Relaxed structures from a DFT study of an interstitial O2 molecule in amorphous In-Ga-Zn oxide (In:Ga:Zn = 1:1:2)

They can include metastable forms and reference structures, such as a clean host or a free molecule. Learned potentials proposed many of the starting structures, and made any amorphous part.

A periodic cell (Ga18In18O90Zn36), relaxed in r2SCAN:
162
Lattice="12.7268 0 0 0 12.7268 0 0 0 12.7268" pbc="T T T"
O 11.85 1.412 0.023
O 2.664 3.377 0.017
O 5.272 10.009 0.056
O 2.409 8.992 0.163
Zn 10.047 8.773 0.341
In 4.542 2.435 0.388
Zn 7.884 1.1 0.481
O 4.626 0.291 0.603
Ga 2.144 4.994 0.735
O 8.041 8.827 0.744
Ga 10.489 2.468 0.813
O 3.554 6.241 0.756
O 11.062 4.282 0.951
Ga 9.766 5.59 0.985
In 5.672 5.815 0.975
O 11.972 8.745 1.018
Zn 8.23 10.792 0.996
O 7.993 5 1.062
O 9.693 0.541 1.227
O 0.94 11.603 1.209
Zn 2.598 7.809 1.566
O 6.65 1.934 1.685
Zn 12.711 0.45 1.844
O 0.873 2.11 1.756
In 5.339 9.635 2.135
Zn 7.25 3.662 2.394
O 1.549 4.816 2.426
O 9.523 6.756 2.368
O 5.798 7.624 2.39
Zn 7.824 7.72 2.363
O 9.596 10.834 2.429
O 4.043 2.414 2.521
Ga 2.167 11.312 2.522
O 6.475 11.343 2.546
In 5.212 0.519 2.605
In 12.5 3.793 2.712
O 3.385 9.931 2.673
O 10.739 2.507 2.763
O 5.786 4.89 2.853
Zn 12.645 8.754 2.857
Ga 9.988 12.56 2.935
Zn 2.193 1.91 3.161
O 1.616 7.782 3.228
O 3.005 0.048 3.263
O 11.739 12.565 3.534
O 0.937 10.468 3.798
O 11.988 5.564 3.866
Ga 10.505 6.678 3.894
O 11.033 8.478 3.939
O 7.998 8.908 3.855
Ga 9.642 9.68 3.883
Zn 1.681 5.959 4.003
O 8.866 0.734 4.125
Ga 9.566 2.534 4.136
In 4.492 3.695 4.096
O 8.019 3.466 4.223
In 5.168 6.73 4.302
O 0.783 2.807 4.428
O 3.555 5.487 4.481
In 7.259 11.583 4.522
O 5.826 0.466 4.616
In 2.556 9.264 4.621
Ga 12.53 11.486 4.88
O 4.464 8.55 5.07
O 9.232 11.028 5.123
Zn 3.658 0.147 5.226
Zn 6.822 2.049 5.309
O 9.665 5.898 5.299
O 3.405 2.1 5.402
Zn 12.27 1.803 5.539
Zn 7.747 5.017 5.531
O 6.815 6.677 5.453
O 3.493 11.042 5.644
Zn 7.382 8.49 5.675
O 10.434 2.442 5.771
O 5.761 3.585 5.76
Zn 12.041 5.473 5.825
O 0.51 0.092 5.909
O 1.283 5.407 5.914
O 6.575 10.294 5.941
O 11.748 10.203 5.953
Zn 9.359 0.674 6.158
In 1.915 3.446 6.194
O 1.613 8.421 6.265
Ga 4.82 9.962 6.299
Ga 12.679 8.871 6.841
O 7.735 1.38 6.861
O 11.701 7.28 6.89
Zn 9.63 6.806 6.972
O 8.831 8.642 7.011
Zn 4.688 2.592 7.078
Zn 2.125 6.724 7.086
In 9.916 10.466 7.075
O 10.417 12.421 7.302
O 0.535 2.314 7.357
Zn 9.847 3.613 7.386
O 8.404 4.888 7.428
O 11.576 4.679 7.533
Ga 0.89 0.473 7.68
O 3.924 6.564 7.698
O 3.192 3.595 7.879
O 4.865 9.592 8.073
O 5.066 1.062 8.178
Ga 6.899 0.887 8.437
O 0.115 9.573 8.523
Ga 11.85 6.332 8.567
O 2.267 12.43 8.575
Ga 4.001 5.047 8.663
Zn 4.964 7.807 8.756
Ga 7.341 5.312 8.886
O 0.998 6.675 8.865
O 6.833 7.09 8.9
O 7.341 11.884 8.875
Zn 10.68 0.471 8.978
O 10.36 2.491 8.953
O 5.726 4.416 8.963
O 10.015 6.987 9.028
In 12.297 3.26 9.065
In 8.424 8.411 9.102
O 12.564 0.344 9.186
O 9.807 10.095 9.234
Zn 5.867 10.686 9.207
In 1.568 8.597 9.713
In 3.727 0.494 9.793
O 7.287 1.953 9.893
Zn 11.551 9.794 10.005
O 11.786 5.222 10.112
O 3.204 5.227 10.349
O 3.602 8.199 10.275
Ga 1.07 12.11 10.277
Zn 9.088 2.277 10.421
Zn 5.878 3.142 10.386
O 8.36 4.781 10.392
O 7.214 9.561 10.414
Zn 1.064 5.397 10.547
O 9.685 0.293 10.622
O 0.949 3.309 10.562
Zn 9.997 5.793 10.633
In 8.473 11.3 10.562
O 4.788 11.589 10.623
Zn 2.851 3.318 10.722
O 1.959 10.482 10.692
O 4.352 2.133 10.917
O 12.591 8.478 11.057
O 2.005 0.65 11.235
O 12.279 11.304 11.24
Zn 3.955 6.686 11.463
Zn 3.631 9.784 11.531
O 5.829 6.937 11.996
Zn 6.682 8.612 12.032
Zn 7.701 4.145 12.08
O 9.715 10.573 12.235
In 10.825 12.38 12.246
Zn 1.07 1.997 12.333
O 10.248 6.795 12.349
Ga 5.524 11.814 12.296
O 8.975 2.594 12.391
O 5.774 3.977 12.374
O 0.992 5.947 12.396
Zn 12.249 7.123 12.444
O 7.357 12.097 12.403
In 0.636 9.972 12.528

A periodic cell (Ga18In18O90Zn36), relaxed in r2SCAN:
162
Lattice="12.7268 0 0 0 12.7268 0 0 0 12.7268" pbc="T T T"
O 2.508 3.301 0.005
O 11.94 1.426 0.086
O 2.407 8.864 0.122
O 5.285 10.02 0.067
In 4.433 2.433 0.292
Zn 10.048 8.751 0.328
Zn 7.943 1.081 0.449
O 4.723 0.34 0.522
O 8.047 8.813 0.734
Ga 10.507 2.467 0.84
Ga 2.08 4.94 0.783
O 3.519 6.166 0.782
O 11.089 4.276 0.973
Ga 9.78 5.577 1.009
In 5.655 5.791 0.992
O 11.966 8.728 1.028
Zn 8.247 10.775 0.976
O 7.999 4.993 1.074
O 9.768 0.537 1.194
O 0.987 11.568 1.196
Zn 2.638 7.8 1.62
O 6.849 1.884 1.768
Zn 0.028 0.391 1.865
O 0.8 2.056 2.157
In 5.388 9.645 2.168
O 4.154 2.438 2.406
Zn 7.246 3.657 2.419
O 9.533 6.749 2.389
O 5.806 7.62 2.378
Zn 7.832 7.698 2.356
O 9.572 10.855 2.415
In 5.332 0.557 2.525
O 1.569 4.721 2.499
Ga 2.228 11.262 2.494
O 3.389 9.825 2.619
O 6.499 11.364 2.56
O 10.618 2.539 2.784
In 12.442 3.79 2.799
O 5.792 4.891 2.87
Zn 12.631 8.753 2.871
Ga 9.977 12.575 2.924
Zn 2.371 1.817 3.097
O 3.177 12.692 3.133
O 1.593 7.805 3.247
O 11.713 12.526 3.525
O 12.041 5.706 3.793
O 7.97 8.913 3.833
O 0.98 10.504 3.802
Ga 10.54 6.74 3.912
Ga 9.597 9.717 3.87
In 4.376 3.753 4.034
Zn 1.618 5.986 4.015
O 11.01 8.549 3.954
O 8.807 0.704 4.104
Ga 9.47 2.514 4.169
O 7.947 3.488 4.295
In 5.188 6.759 4.307
O 3.534 5.589 4.404
O 5.754 0.524 4.6
In 2.568 9.267 4.627
In 7.252 11.683 4.552
O 0.153 3.281 4.841
Ga 12.542 11.507 4.868
O 3.052 2.151 4.989
Zn 3.727 0.179 5.114
O 4.501 8.603 5.054
O 9.22 11.038 5.136
Zn 6.72 2.116 5.342
O 9.713 5.916 5.314
Zn 7.835 5.11 5.509
O 6.83 6.719 5.463
O 3.488 11.09 5.622
Zn 12.121 1.772 5.706
Zn 12.087 5.04 5.666
Zn 7.35 8.554 5.662
O 10.266 2.398 5.84
O 5.546 3.553 5.751
O 0.484 0.142 5.897
O 1.309 5.446 5.949
O 6.566 10.364 5.939
O 11.788 10.256 5.991
Zn 9.268 0.642 6.185
In 1.866 3.444 6.206
O 1.669 8.505 6.325
Ga 4.811 10.018 6.295
O 7.606 1.277 6.82
Zn 9.78 6.977 6.88
Ga 0.011 8.962 6.904
O 11.727 7.42 6.963
O 8.8 8.688 6.999
Zn 2.107 6.766 7.081
In 9.934 10.477 7.076
O 10.384 12.441 7.314
O 0.552 2.276 7.44
Zn 4.868 2.829 7.376
Zn 9.782 3.607 7.409
O 8.259 4.72 7.396
O 11.532 4.696 7.488
Ga 0.91 0.429 7.683
O 3.91 6.583 7.696
O 3.139 3.607 7.898
O 4.879 9.598 8.059
O 5.05 1.103 8.199
Ga 6.875 0.847 8.455
Ga 11.857 6.344 8.507
O 0.196 9.662 8.586
O 2.292 12.369 8.553
Ga 3.915 5.095 8.688
Zn 4.962 7.814 8.749
Ga 7.294 5.273 8.848
O 5.647 4.346 8.893
O 1.005 6.671 8.882
O 6.801 7.05 8.899
O 7.362 11.865 8.899
Zn 10.701 0.469 8.99
O 10.353 2.482 8.961
In 12.257 3.314 9.021
O 9.958 6.938 8.969
In 8.405 8.373 9.08
O 12.564 0.197 9.156
O 9.828 10.057 9.23
Zn 5.891 10.656 9.212
In 1.594 8.579 9.738
In 3.72 0.478 9.777
O 7.278 1.948 9.887
Zn 11.566 9.782 10.021
O 11.759 5.244 10.066
Ga 1.092 12.025 10.247
O 3.63 8.187 10.277
Zn 9.084 2.252 10.422
Zn 5.89 3.15 10.415
O 8.305 4.771 10.378
O 3.166 5.247 10.383
O 7.228 9.53 10.415
O 0.899 3.314 10.523
O 9.718 0.281 10.645
Zn 1.01 5.426 10.569
Zn 9.959 5.789 10.598
In 8.521 11.263 10.56
O 4.816 11.594 10.597
Zn 2.796 3.341 10.665
O 2.001 10.45 10.74
O 4.296 2.179 10.851
O 12.595 8.447 11.063
O 1.998 0.618 11.177
O 12.312 11.273 11.273
Zn 3.899 6.709 11.528
Zn 3.66 9.747 11.571
O 5.791 6.928 12.025
Zn 6.681 8.585 12.036
Zn 0.982 1.993 12.117
Zn 7.72 4.133 12.1
O 9.752 10.555 12.229
O 10.232 6.764 12.341
Ga 5.57 11.805 12.255
In 10.877 12.372 12.257
O 9.02 2.597 12.377
O 5.776 3.93 12.375
O 0.938 5.889 12.434
O 7.402 12.077 12.385
Zn 12.231 7.108 12.466
In 0.659 9.921 12.544

A periodic cell (Ga18In18O92Zn36, net moment 2 μB), relaxed in r2SCAN:
164
Lattice="12.7268 0 0 0 12.7268 0 0 0 12.7268" pbc="T T T"
O 2.508 3.282 0.006
O 11.942 1.419 0.081
O 2.373 8.828 0.07
In 4.473 2.423 0.328
Zn 7.881 1.113 0.448
Zn 9.979 8.762 0.357
O 4.622 0.316 0.554
O 7.958 8.845 0.714
Ga 10.512 2.487 0.849
Ga 2.076 4.929 0.786
O 3.503 6.166 0.761
In 5.645 5.804 0.946
O 11.072 4.301 0.969
Ga 9.74 5.58 1.01
Zn 8.139 10.812 0.967
O 7.967 4.986 1.055
O 11.916 8.714 1.073
O 9.713 0.569 1.208
O 1.024 11.58 1.166
Zn 2.633 7.795 1.598
O 6.689 1.906 1.683
Zn 0.052 0.402 1.854
In 5.353 9.657 2.041
O 0.795 2.07 2.185
O 5.768 7.64 2.337
Zn 7.79 7.712 2.33
O 4.096 2.438 2.44
Zn 7.179 3.644 2.392
O 9.506 6.788 2.361
O 9.517 10.862 2.381
O 1.566 4.742 2.501
Ga 2.23 11.285 2.516
O 6.475 11.359 2.479
In 5.204 0.528 2.608
O 3.375 9.822 2.571
O 10.639 2.545 2.778
In 12.443 3.818 2.817
O 5.747 4.909 2.835
Zn 12.628 8.702 2.908
Ga 9.965 12.565 2.92
Zn 2.333 1.796 3.188
O 1.605 7.793 3.224
O 3.127 12.697 3.227
O 11.711 12.467 3.448
O 12.026 5.741 3.786
O 7.978 8.913 3.804
Ga 9.603 9.713 3.835
O 0.98 10.492 3.796
Ga 10.493 6.734 3.905
In 4.357 3.758 4.042
Zn 1.614 5.988 4.037
O 11 8.538 3.965
O 8.828 0.717 4.103
Ga 9.463 2.538 4.14
O 7.924 3.478 4.233
In 5.178 6.753 4.26
O 3.523 5.589 4.438
In 7.274 11.647 4.458
O 5.865 0.513 4.611
In 2.578 9.26 4.606
O 0.154 3.329 4.847
Ga 12.523 11.498 4.838
O 3.036 2.185 5.057
O 4.478 8.557 5.066
O 9.254 11.047 5.093
O 9.64 5.862 5.245
Zn 6.737 2.089 5.349
O 6.809 6.704 5.434
Zn 7.761 5.06 5.48
O 3.586 11.06 5.534
Zn 3.462 0.245 5.6
Zn 7.394 8.513 5.63
Zn 12.086 1.822 5.664
O 5.612 3.601 5.71
Zn 12.057 5.123 5.696
O 0.44 0.192 5.799
O 10.253 2.434 5.806
O 6.641 10.337 5.87
O 1.292 5.448 5.971
O 11.791 10.253 5.986
Zn 9.279 0.66 6.168
O 1.564 8.412 6.206
Ga 4.897 9.991 6.224
In 1.831 3.457 6.259
O 11.647 7.262 6.829
Ga 12.625 8.821 6.802
O 7.778 1.574 6.911
Zn 9.646 6.797 6.913
O 8.835 8.647 6.969
In 9.931 10.47 7.046
Zn 2.111 6.767 7.075
Zn 4.892 2.927 7.336
O 10.363 12.437 7.312
O 0.422 2.318 7.447
Zn 9.7 3.536 7.407
O 8.329 4.883 7.414
O 1.74 10.81 7.404
O 11.44 4.702 7.5
Ga 0.978 0.523 7.561
O 2.774 0.47 7.647
O 3.897 6.622 7.719
O 3.152 3.65 7.911
O 5.078 9.598 7.994
O 2.59 10.345 8.127
O 5.234 1.268 8.208
Ga 7.018 0.976 8.482
Ga 11.803 6.364 8.495
O 12.7 9.34 8.569
Ga 3.913 5.134 8.711
Zn 4.953 7.859 8.751
O 5.655 4.388 8.901
Ga 7.29 5.322 8.874
O 0.965 6.617 8.87
O 6.787 7.091 8.921
O 7.41 11.954 8.859
Zn 10.872 0.421 8.965
O 10.388 2.415 8.955
In 12.211 3.405 9.024
O 9.973 7.019 9.006
In 8.373 8.426 9.039
O 0.023 12.587 8.964
O 9.787 10.091 9.218
Zn 5.911 10.772 9.175
In 3.704 0.609 9.542
In 1.501 8.514 9.762
O 7.346 1.993 9.993
Zn 11.461 9.659 10.043
O 11.72 5.275 10.088
O 3.566 8.223 10.238
Zn 5.868 3.139 10.393
O 8.295 4.833 10.392
O 3.149 5.28 10.397
O 7.202 9.599 10.375
Zn 9.178 2.204 10.459
O 0.892 3.339 10.508
In 8.514 11.313 10.539
O 4.751 11.723 10.477
Ga 0.952 12 10.451
O 9.83 0.259 10.604
Zn 0.979 5.432 10.58
Zn 9.928 5.855 10.614
Zn 2.812 3.378 10.687
O 1.925 10.458 10.704
O 4.279 2.169 10.847
O 1.961 0.692 10.937
O 12.55 8.44 11.132
O 12.232 11.251 11.366
Zn 3.853 6.76 11.524
Zn 3.598 9.767 11.53
O 5.742 6.983 12
Zn 6.646 8.628 11.963
Zn 0.967 2.051 12.089
Zn 7.707 4.114 12.073
O 9.678 10.563 12.241
Ga 5.485 11.894 12.167
O 5.752 3.955 12.35
O 7.338 12.133 12.321
In 10.799 12.364 12.337
O 9.028 2.601 12.388
O 0.913 5.878 12.448
O 10.195 6.794 12.362
Zn 12.186 7.07 12.522
In 0.604 9.874 12.62
O 5.219 10.085 12.677

A periodic cell (Ga18In18O92Zn36, net moment 2 μB), relaxed in HSE06:
164
Lattice="12.7268 0 0 0 12.7268 0 0 0 12.7268" pbc="T T T"
O 2.495 3.281 0.004
O 11.944 1.414 0.084
O 2.354 8.86 0.093
In 4.452 2.425 0.319
Zn 9.986 8.761 0.352
O 4.656 0.336 0.547
Zn 7.895 1.104 0.462
O 7.968 8.841 0.706
Ga 2.062 4.932 0.77
O 3.493 6.161 0.757
Ga 10.523 2.485 0.851
In 5.626 5.79 0.946
O 11.072 4.296 0.977
Ga 9.748 5.576 1.012
Zn 8.145 10.804 0.965
O 7.982 4.981 1.051
O 11.925 8.726 1.071
O 9.735 0.556 1.212
O 1.025 11.578 1.187
Zn 2.625 7.791 1.593
O 6.725 1.89 1.716
Zn 0.051 0.404 1.869
In 5.334 9.658 2.03
O 0.789 2.066 2.222
O 5.756 7.651 2.337
Zn 7.788 7.713 2.32
O 4.112 2.443 2.43
Zn 7.195 3.648 2.392
O 9.508 6.78 2.357
O 9.507 10.861 2.393
O 1.524 4.764 2.472
Ga 2.237 11.284 2.526
O 6.467 11.334 2.477
In 5.225 0.536 2.597
O 3.377 9.823 2.586
O 10.639 2.55 2.777
In 12.438 3.813 2.828
O 5.754 4.909 2.817
Zn 12.625 8.702 2.91
Ga 9.97 12.557 2.924
Zn 2.354 1.788 3.181
O 1.604 7.799 3.227
O 3.151 12.695 3.205
O 11.708 12.45 3.46
O 11.998 5.724 3.796
O 7.997 8.886 3.805
Ga 9.602 9.709 3.838
O 0.991 10.506 3.816
Ga 10.482 6.735 3.904
In 4.383 3.751 4.031
Zn 1.627 5.982 4.021
O 10.996 8.537 3.959
O 8.85 0.711 4.109
Ga 9.47 2.527 4.141
O 7.942 3.477 4.235
In 5.163 6.765 4.249
O 3.539 5.571 4.39
In 7.265 11.623 4.444
O 5.9 0.498 4.58
In 2.567 9.259 4.61
O 0.168 3.34 4.851
Ga 12.524 11.5 4.855
O 3.037 2.186 5.055
O 4.442 8.537 5.084
O 9.23 11.033 5.096
Zn 6.76 2.071 5.337
O 9.613 5.903 5.251
O 6.777 6.695 5.425
Zn 7.765 5.071 5.486
O 3.581 11.055 5.536
Zn 3.442 0.24 5.612
Zn 7.396 8.496 5.622
Zn 12.098 1.84 5.668
O 5.606 3.559 5.691
Zn 12.085 5.132 5.699
O 0.426 0.195 5.823
O 10.257 2.429 5.806
O 6.617 10.312 5.831
O 1.318 5.45 5.96
O 11.779 10.252 5.994
Zn 9.28 0.659 6.168
In 1.845 3.463 6.246
O 1.556 8.426 6.21
Ga 4.886 9.979 6.218
O 11.654 7.274 6.846
Ga 12.625 8.832 6.817
O 7.77 1.548 6.913
Zn 9.663 6.821 6.917
O 8.823 8.657 6.979
In 9.917 10.466 7.042
Zn 2.101 6.78 7.08
Zn 4.892 2.92 7.332
O 10.334 12.418 7.324
O 0.439 2.341 7.447
Zn 9.706 3.542 7.406
O 8.319 4.869 7.421
O 1.72 10.83 7.398
O 11.444 4.711 7.496
Ga 0.981 0.551 7.573
O 2.772 0.477 7.667
O 3.885 6.625 7.732
O 3.16 3.663 7.885
O 5.077 9.609 7.99
O 2.578 10.383 8.088
O 5.236 1.272 8.227
Ga 7.017 0.972 8.488
Ga 11.803 6.366 8.499
O 12.715 9.343 8.58
Ga 3.918 5.13 8.701
Zn 4.948 7.869 8.736
O 5.655 4.394 8.903
Ga 7.291 5.323 8.879
O 0.956 6.631 8.88
O 6.792 7.091 8.925
O 7.405 11.958 8.885
Zn 10.871 0.421 8.957
O 10.401 2.418 8.959
In 12.207 3.413 9.011
O 9.971 7.026 9.008
In 8.371 8.423 9.037
O 0.028 12.61 8.971
O 9.782 10.082 9.215
Zn 5.91 10.771 9.185
In 3.712 0.61 9.55
In 1.489 8.513 9.788
O 7.351 2.004 9.984
Zn 11.467 9.678 10.038
O 11.713 5.268 10.074
O 3.547 8.22 10.248
Zn 5.86 3.131 10.383
O 8.286 4.845 10.401
O 3.152 5.272 10.383
O 7.213 9.589 10.376
Ga 0.953 12.001 10.448
Zn 9.179 2.188 10.459
O 0.883 3.336 10.487
In 8.518 11.3 10.539
O 4.754 11.736 10.483
O 9.829 0.246 10.6
Zn 0.971 5.424 10.57
Zn 9.926 5.858 10.613
Zn 2.802 3.382 10.686
O 1.919 10.462 10.694
O 4.267 2.173 10.846
O 1.965 0.69 10.924
O 12.55 8.462 11.142
O 12.24 11.271 11.38
Zn 3.86 6.744 11.511
Zn 3.58 9.764 11.54
O 5.737 6.976 12.022
Zn 6.647 8.621 11.967
Zn 0.955 2.046 12.059
Zn 7.712 4.105 12.081
O 9.689 10.568 12.234
Ga 5.495 11.894 12.167
O 7.344 12.125 12.321
In 10.793 12.373 12.327
O 9.042 2.588 12.391
O 5.752 3.934 12.364
O 0.918 5.89 12.429
O 10.206 6.787 12.366
Zn 12.193 7.086 12.522
In 0.596 9.894 12.627
O 5.213 10.09 12.678

A periodic cell (Ga18In18O90Zn36), relaxed in HSE06:
162
Lattice="12.7268 0 0 0 12.7268 0 0 0 12.7268" pbc="T T T"
O 2.495 3.298 0.005
O 11.941 1.419 0.093
O 2.4 8.903 0.149
O 5.284 10.029 0.058
In 4.413 2.435 0.284
Zn 10.056 8.749 0.323
O 4.754 0.361 0.517
Zn 7.958 1.076 0.461
O 8.053 8.809 0.724
Ga 10.517 2.465 0.847
Ga 2.064 4.94 0.77
O 3.507 6.159 0.776
O 11.091 4.27 0.99
Ga 9.79 5.575 1.015
In 5.634 5.782 0.991
O 11.977 8.742 1.025
Zn 8.26 10.768 0.959
O 8.017 4.989 1.072
O 9.787 0.523 1.197
O 0.994 11.57 1.213
Zn 2.627 7.792 1.611
O 6.886 1.868 1.801
Zn 0.027 0.393 1.88
In 5.369 9.648 2.14
O 0.793 2.054 2.197
Zn 7.83 7.702 2.346
O 4.17 2.441 2.396
Zn 7.259 3.662 2.417
O 9.536 6.749 2.386
O 5.792 7.634 2.377
O 9.552 10.854 2.425
In 5.352 0.567 2.515
O 1.529 4.742 2.474
Ga 2.234 11.261 2.505
O 3.397 9.833 2.641
O 6.476 11.349 2.556
O 10.619 2.536 2.787
In 12.438 3.784 2.815
O 5.795 4.889 2.847
Zn 12.629 8.75 2.874
Ga 9.975 12.567 2.928
Zn 2.388 1.815 3.096
O 3.195 12.691 3.121
O 1.594 7.809 3.246
O 11.705 12.502 3.528
O 12.014 5.691 3.808
O 7.982 8.895 3.833
O 0.988 10.514 3.817
Ga 10.527 6.738 3.915
O 11.006 8.546 3.948
Ga 9.595 9.711 3.87
In 4.397 3.749 4.025
Zn 1.632 5.981 4.004
O 8.816 0.695 4.112
Ga 9.472 2.503 4.17
O 7.96 3.484 4.293
In 5.174 6.773 4.295
O 3.552 5.577 4.357
In 7.241 11.645 4.526
O 5.772 0.501 4.582
In 2.558 9.268 4.631
O 0.164 3.286 4.851
Ga 12.54 11.505 4.877
O 3.06 2.164 4.983
Zn 3.753 0.159 5.089
O 4.459 8.573 5.087
O 9.197 11.023 5.136
Zn 6.738 2.096 5.329
O 9.68 5.952 5.315
O 6.801 6.711 5.45
Zn 7.828 5.114 5.519
O 3.486 11.079 5.627
Zn 12.125 1.785 5.716
O 5.548 3.521 5.73
Zn 12.118 5.047 5.673
Zn 7.354 8.538 5.655
O 10.264 2.393 5.839
O 0.462 0.141 5.91
O 1.34 5.437 5.942
O 6.542 10.342 5.902
O 11.778 10.259 6.002
Zn 9.252 0.642 6.182
In 1.875 3.436 6.199
O 1.649 8.506 6.314
Ga 4.8 10.001 6.295
O 7.604 1.295 6.839
Zn 9.787 6.992 6.886
Ga 0.006 8.968 6.911
O 11.728 7.425 6.973
O 8.792 8.697 7.007
Zn 2.1 6.776 7.084
In 9.922 10.475 7.072
O 10.333 12.428 7.329
O 0.563 2.281 7.448
Zn 4.871 2.827 7.368
Zn 9.777 3.606 7.41
O 8.256 4.723 7.408
O 11.531 4.705 7.485
Ga 0.918 0.433 7.683
O 3.898 6.583 7.713
O 3.149 3.613 7.877
O 4.902 9.602 8.058
O 5.059 1.114 8.222
Ga 6.88 0.855 8.468
Ga 11.853 6.351 8.51
O 0.204 9.655 8.589
O 2.304 12.395 8.552
Ga 3.919 5.088 8.682
Zn 4.957 7.82 8.742
O 5.649 4.354 8.899
Ga 7.295 5.279 8.859
O 0.995 6.686 8.887
O 6.807 7.055 8.91
O 7.358 11.877 8.922
Zn 10.713 0.473 8.982
O 10.369 2.484 8.967
In 12.254 3.332 9.005
O 9.959 6.953 8.977
O 12.568 0.156 9.135
In 8.405 8.376 9.075
O 9.827 10.053 9.225
Zn 5.891 10.666 9.226
In 3.725 0.483 9.78
In 1.583 8.584 9.753
O 7.284 1.956 9.896
Zn 11.575 9.806 10.019
O 11.755 5.242 10.053
Ga 1.098 12.026 10.241
O 3.609 8.189 10.284
Zn 9.091 2.235 10.427
Zn 5.879 3.143 10.411
O 8.299 4.786 10.39
O 3.167 5.24 10.371
O 7.244 9.527 10.413
O 0.888 3.314 10.502
O 9.726 0.269 10.639
Zn 1.003 5.425 10.559
Zn 9.958 5.799 10.599
In 8.531 11.257 10.553
O 4.814 11.61 10.604
Zn 2.786 3.347 10.668
O 1.992 10.454 10.737
O 4.283 2.182 10.853
O 12.601 8.47 11.072
O 1.996 0.625 11.161
O 12.318 11.29 11.29
Zn 3.899 6.699 11.517
Zn 3.646 9.75 11.574
O 5.782 6.925 12.046
Zn 6.685 8.578 12.032
Zn 0.964 1.991 12.088
Zn 7.725 4.128 12.109
O 9.761 10.56 12.219
O 10.246 6.757 12.348
Ga 5.58 11.812 12.252
In 10.872 12.379 12.251
O 9.035 2.588 12.383
O 5.777 3.911 12.389
O 0.943 5.901 12.418
O 7.41 12.074 12.38
Zn 12.24 7.126 12.466
In 0.658 9.942 12.55

A periodic cell (Ga18In18O90Zn36), relaxed in r2SCAN:
162
Lattice="12.7268 0 0 0 12.7268 0 0 0 12.7268" pbc="T T T"
O 2.541 3.275 0.009
O 11.969 1.419 0.077
O 2.41 8.864 0.072
In 4.504 2.403 0.344
Zn 10.009 8.758 0.348
Zn 7.906 1.111 0.456
O 4.646 0.292 0.576
O 7.999 8.834 0.73
Ga 10.532 2.486 0.84
Ga 2.106 4.928 0.776
O 3.53 6.173 0.763
O 11.093 4.3 0.955
Ga 9.758 5.577 1.009
In 5.673 5.791 0.96
O 11.944 8.704 1.05
Zn 8.171 10.804 0.981
O 7.986 4.976 1.058
O 9.743 0.568 1.202
O 1.041 11.571 1.157
Zn 2.647 7.804 1.59
O 6.699 1.905 1.679
Zn 0.075 0.395 1.843
In 5.372 9.632 2.056
O 0.827 2.053 2.196
Zn 7.207 3.635 2.406
O 9.511 6.763 2.382
O 5.795 7.617 2.353
Zn 7.812 7.715 2.359
O 9.548 10.863 2.395
O 4.107 2.405 2.459
O 1.591 4.737 2.49
Ga 2.248 11.261 2.501
O 6.492 11.329 2.496
In 5.227 0.503 2.628
O 3.392 9.796 2.577
O 10.667 2.553 2.77
In 12.474 3.805 2.8
O 5.757 4.885 2.842
Zn 12.644 8.724 2.892
Ga 9.986 12.573 2.919
Zn 2.352 1.75 3.213
O 1.614 7.781 3.225
O 3.144 12.656 3.238
O 11.733 12.481 3.453
O 12.053 5.726 3.776
O 7.969 8.945 3.825
Ga 9.612 9.718 3.849
O 0.976 10.464 3.767
Ga 10.534 6.734 3.899
In 4.372 3.727 4.047
Zn 1.63 5.974 4.029
O 11.011 8.543 3.951
O 8.872 0.729 4.107
Ga 9.505 2.539 4.146
O 7.97 3.491 4.243
In 5.187 6.73 4.277
O 3.535 5.555 4.459
In 7.256 11.579 4.495
O 5.933 0.49 4.601
In 2.581 9.241 4.605
O 0.174 3.318 4.844
Ga 12.553 11.495 4.821
O 3.028 2.132 5.095
O 4.49 8.543 5.074
O 9.238 11.041 5.117
Zn 6.775 2.074 5.343
O 9.723 5.882 5.286
O 6.853 6.694 5.403
Zn 7.837 5.074 5.489
O 3.482 11.014 5.592
Zn 3.332 0.186 5.669
Zn 12.124 1.799 5.668
O 5.616 3.556 5.708
Zn 12.063 5.072 5.672
Zn 7.373 8.515 5.654
O 0.507 0.171 5.79
O 10.293 2.435 5.816
O 6.579 10.311 5.943
O 1.292 5.461 5.971
O 11.811 10.266 5.976
Zn 9.294 0.649 6.148
In 1.848 3.466 6.255
O 1.655 8.486 6.297
Ga 4.82 9.976 6.279
O 7.789 1.535 6.913
Zn 9.732 6.881 6.906
O 11.7 7.386 6.919
Ga 12.717 8.921 6.862
O 8.836 8.669 6.978
Zn 2.135 6.771 7.072
In 9.956 10.477 7.056
Zn 4.903 2.883 7.332
O 10.399 12.448 7.297
O 0.463 2.29 7.447
Zn 9.736 3.541 7.414
O 8.336 4.838 7.411
O 11.49 4.721 7.499
Ga 0.976 0.476 7.579
O 2.748 0.246 7.721
O 3.927 6.607 7.712
O 3.171 3.631 7.904
O 4.872 9.647 8.069
O 5.223 1.225 8.211
Ga 7.016 0.943 8.477
Ga 11.851 6.371 8.503
O 0.158 9.564 8.57
Ga 3.943 5.115 8.699
Zn 4.972 7.859 8.75
O 5.678 4.368 8.9
Ga 7.309 5.312 8.861
O 1.007 6.655 8.874
O 6.806 7.088 8.888
O 7.422 11.92 8.86
Zn 10.861 0.438 8.96
O 10.417 2.434 8.965
In 12.254 3.402 9.02
O 9.987 6.997 9.001
O 0.001 12.601 8.983
In 8.411 8.41 9.055
O 9.839 10.08 9.22
Zn 5.919 10.742 9.164
In 3.721 0.548 9.574
In 1.587 8.556 9.728
O 7.357 1.967 9.981
Zn 11.548 9.708 10.007
O 11.764 5.282 10.087
O 3.62 8.2 10.263
Zn 5.885 3.118 10.394
O 8.313 4.824 10.385
O 3.183 5.261 10.389
O 7.23 9.579 10.375
Ga 0.988 11.981 10.412
Zn 9.182 2.208 10.452
O 0.932 3.342 10.503
In 8.536 11.299 10.543
O 4.797 11.693 10.513
O 9.838 0.256 10.605
Zn 1.037 5.443 10.567
Zn 9.957 5.83 10.607
O 2.021 10.482 10.631
Zn 2.853 3.356 10.691
O 1.974 0.68 10.939
O 4.307 2.133 10.86
O 12.606 8.444 11.086
O 12.278 11.243 11.36
Zn 3.904 6.731 11.524
Zn 3.651 9.777 11.519
O 5.794 6.958 12.007
Zn 6.68 8.615 11.981
Zn 0.996 2.042 12.076
Zn 7.718 4.116 12.071
O 9.709 10.563 12.244
Ga 5.525 11.875 12.197
O 5.765 3.944 12.349
O 7.374 12.121 12.339
In 10.834 12.363 12.323
O 9.044 2.599 12.383
O 0.95 5.885 12.438
O 10.22 6.787 12.357
Zn 12.213 7.07 12.474
In 0.63 9.866 12.604
O 5.266 10.06 12.697
